Relaxed surfaces of CdTe (P63mc)

Miller indices refer to the conventional cell with roughly a = 4.6 Å, c = 7.6 Å. A slab's termination, or an adsorbate's site, needn't be the most stable one. Unless it was free, the lattice is the bulk crystal's, which may come from another functional.

A (11-20) slab with CO added as an adsorbate (CCd8OTe8), relaxed in r2SCAN+rVV10 with the first 8 atoms held:
18
Lattice="7.5497 0 0 0 7.9753 0 0 0 21.2868" pbc="T T F"
Te 6.575 2.537 5.712
Te 2.8 5.438 5.712
Cd 4.012 3.108 6.559
Cd 0.237 4.868 6.559
Cd 7.426 1.372 8.102
Cd 3.651 6.603 8.102
Te 2.736 1.331 8.301
Te 6.511 6.645 8.301
Te 6.504 2.659 10.485
Te 2.735 5.322 10.472
Cd 3.642 2.614 10.678
Cd 7.426 5.361 10.679
Cd 0.232 0.882 12.217
Cd 3.935 7.004 12.376
Te 2.792 1.464 13.074
Te 6.584 6.526 13.079
C 2.83 5.622 14.369
O 2.373 5.081 15.242
